Relaxed structures from a DFT study of the recoil ejection of Cl from the surface of initially bare monoclinic HfO2(-111), then modified (added HCl: 3.1 per nm²)

They can include metastable forms, forms that only their symmetry keeps from distorting, and reference structures, such as a clean host or a free molecule. Many lattices were held, and may come from another functional. Learned potentials proposed many of the starting structures, and made any amorphous part.

A slab (4 Cl, 4 H, 36 Hf and 72 O atoms), relaxed in r2SCAN with the first 36 atoms held:
116
Lattice="11.8704 0 0 -4.9449 11.0328 0 0 0 24.1" pbc="T T F"
O 7.925 3.174 2
O 2.319 6.852 2
O -3.286 10.529 2
O 10.59 0.415 2.448
O 4.985 4.093 2.448
O -0.62 7.771 2.448
O 4.385 0.5 2.553
O -1.22 4.177 2.553
O 5.045 7.855 2.553
O 8.164 0.628 2.949
Hf 9.442 2.306 2.904
O 2.559 4.306 2.949
Hf 3.837 5.984 2.904
O -3.046 7.983 2.949
Hf -1.768 9.662 2.904
O 1.771 1.988 3.136
O 8.036 5.665 3.136
O 2.431 9.343 3.136
Hf 3.791 2.556 3.16
Hf -1.815 6.234 3.16
Hf 4.451 9.911 3.16
Hf 6.25 0.095 3.445
Hf 0.579 0.316 3.425
Hf 0.645 3.773 3.445
Hf 6.844 3.994 3.425
Hf 6.91 7.45 3.445
Hf 1.239 7.671 3.425
O 5.826 2.099 3.943
O 0.221 5.776 3.943
O 6.486 9.454 3.943
O -0.571 2.208 4.154
O 5.695 5.886 4.154
O 0.089 9.564 4.154
O 8.513 3.061 4.492
O 2.908 6.738 4.492
O -2.697 10.416 4.492
O 3.74 2.923 5.126
O -1.878 6.578 5.134
O 4.404 10.273 5.109
O 6.634 0.174 5.487
O 1.043 3.853 5.508
O 7.309 7.518 5.497
O 0.247 0.295 5.743
O 6.501 3.961 5.728
O 0.891 7.627 5.731
Hf 5.49 2.023 6.031
Hf 6.168 9.377 6.016
Hf -0.146 5.721 6.053
O 4.207 0.425 6.152
O -1.395 4.106 6.192
O 4.883 7.788 6.153
Hf -0.276 2.284 6.29
Hf 5.986 5.939 6.271
Hf 0.36 9.609 6.253
Hf 8.529 3.518 6.471
Hf 2.942 7.207 6.452
Hf -2.679 10.874 6.47
O 9.67 1.685 6.577
O 4.058 5.365 6.568
O -1.564 9.043 6.555
Hf 8.372 0.121 6.702
Hf 2.821 3.775 6.768
Hf -2.812 7.453 6.79
O 2.429 9.199 7.019
O 1.787 1.871 7.094
O 8.022 5.51 7.082
O 7.247 1.937 7.248
O 1.633 5.599 7.266
O -3.983 9.269 7.258
O 4.484 2.802 7.602
O -1.12 6.563 7.645
O 5.107 10.187 7.566
O -0.178 2.837 8.319
O 6.002 6.45 8.302
O 0.454 10.155 8.255
O 3.292 7.288 8.544
O 8.868 3.574 8.59
O -2.373 10.922 8.559
O 8.022 0.036 8.803
O -3.239 7.381 8.898
O 2.646 3.828 8.965
O 0.178 0.177 9.208
Hf 1.462 1.712 9.201
Hf 7.723 5.407 9.212
Hf 2.139 9.124 9.153
O 6.449 3.809 9.305
Hf 1.898 5.751 9.326
O 0.884 7.533 9.342
Hf 7.679 2.023 9.418
Hf -3.59 9.401 9.42
Hf 5.151 10.624 9.488
Hf 4.59 3.02 9.649
Hf -1.125 6.95 9.741
O 5.769 1.376 9.828
Hf -1.296 3.525 9.849
O 0.109 5.107 9.818
Hf 5.006 7.343 9.786
O 6.348 8.868 9.841
Hf -0.628 10.789 9.79
O 9.707 1.531 9.942
O -1.576 8.961 9.927
O 3.282 1.562 10.172
O -2.343 5.36 10.183
O 3.899 9.102 10.228
O 3.491 6.091 10.694
O 0.366 2.556 10.823
O 6.472 6.201 10.806
O 0.964 9.832 10.812
H 3.71 5.463 11.422
H 0.687 9.097 11.404
H 6.298 5.564 11.52
H 0.379 2.045 11.644
Cl 8.22 3.135 11.659
Cl -3.355 10.454 11.701
Cl 4.633 3.77 12.029
Cl -0.423 7.198 12.12
